Ta3Mo2 (R-3m)

Ta3Mo2 was derived from Ti3Mo2 (R-3m; itself a constructed crystal) by replacing Ti by Ta.

Method
The geometry is from r2SCAN (our DFT code, 500 eV cutoff) under symmetry constraints. Values from the hybrid HSE06 (our DFT code) follow a separate relaxation.

Computing times, on virtual CPUs of a shared AMD EPYC server
Method | k-points | One run
r2SCAN (our DFT code) | 10×10×10 | 43 s on 1 CPU
rMS-RPBEl (VASP) | 10×10×10 | not given
r2SCAN+SOC (our DFT code) | 10×10×10 | 54 s on 2 CPUs
HSE06 (our DFT code) | 8×8×8 | 34 s on 4 CPUs
PBEsol+DMFT (w2dynamics) | 10×10×10 | not given
One run is the wall time to compute the 5-atom cell from scratch, at fixed geometry with those k-points, plus any analysis of its bands, orbitals and charges, which differs between methods. DMFT's k-points and times are for primitive cells, which can have fewer atoms, and one run covers its bands and all the iterations of its loop.

The plasma energy is the unscreened one, from the bands' slopes on the Fermi surface, which was sampled on a fine grid of its own, and not on the k-mesh. It is not the plasmon's energy, which is shifted by transitions between bands. Among metals that have been measured, Drude fits to optical data mostly come within 10% of such values for simple and noble metals. They are up to about 40% lower for transition metals and their compounds, and lower still for strongly correlated ones. The mean over directions is a root mean square. Spin-orbit coupling can matter with Ta: in tests on metals with 5d elements, it lowered the plasma energy by 5% typically and 17% at most. The resistivity is only the part that phonons cause in a perfect, ordered crystal, by the Boltzmann equation with harmonic phonons and no thermal expansion. In tests, half of 74 compounds measured 1.1 to 2 times r2SCAN's value, or 1.2 to 2.1 times PBEsol's, in part from their defects. A quarter measured more, carbides often several times as much, and a few about a third less than was computed. Spin-orbit coupling is left out, and can matter with Ta: in tests with Ta, W, Re, Ir and Pt, leaving it out put the resistivity 4 to 36% low. The mean over directions is the inverse of the mean conductivity, and is near a polycrystal's value. HSE06 tends to make a metal's bands too wide and its moments too large, so a GGA is often nearer to measurement.

Structure
data_Ta3Mo2
_symmetry_space_group_name_H-M 'R-3m'
_symmetry_Int_Tables_number 166
_cell_length_a 4.53
_cell_length_b 4.53
_cell_length_c 14.288
_cell_angle_alpha 90
_cell_angle_beta 90
_cell_angle_gamma 120
loop_
_atom_site_label
_atom_site_fract_x
_atom_site_fract_y
_atom_site_fract_z
Ta1 0 0 0
Ta2 0 0 0.207
Mo1 0 0 0.4029

Properties
Property | r2SCAN | HSE06
Formation energy (eV/atom) | −0.173 | −0.202
Volume per atom (Å³) | 16.93 | 16.83
Resistivity from phonons at 300 K (mean over directions), in μΩ cm | 12.6 | n/a
Drude plasma energy (mean over directions), in eV | 5.64 | n/a

It has no band gap in r2SCAN, and the states at the Fermi level are mainly Ta d and Mo d. It has none in HSE06 either. PBEsol in our DFT code disagrees on the resistivity from phonons at 300 K (mean over directions), giving 9.4 μΩ cm. Dynamical mean-field theory (PBEsol+DMFT in w2dynamics; U = 3.2 eV and J = 0.53 eV on Mo d) describes the paramagnet at 600 K. Such results depend on U and J. The paramagnet is a Fermi liquid. It has a mass enhancement of 1.0 and no large unscreened d moment.

Stability
At 0 K, r2SCAN finds no imaginary vibration in a supercell of 320 atoms.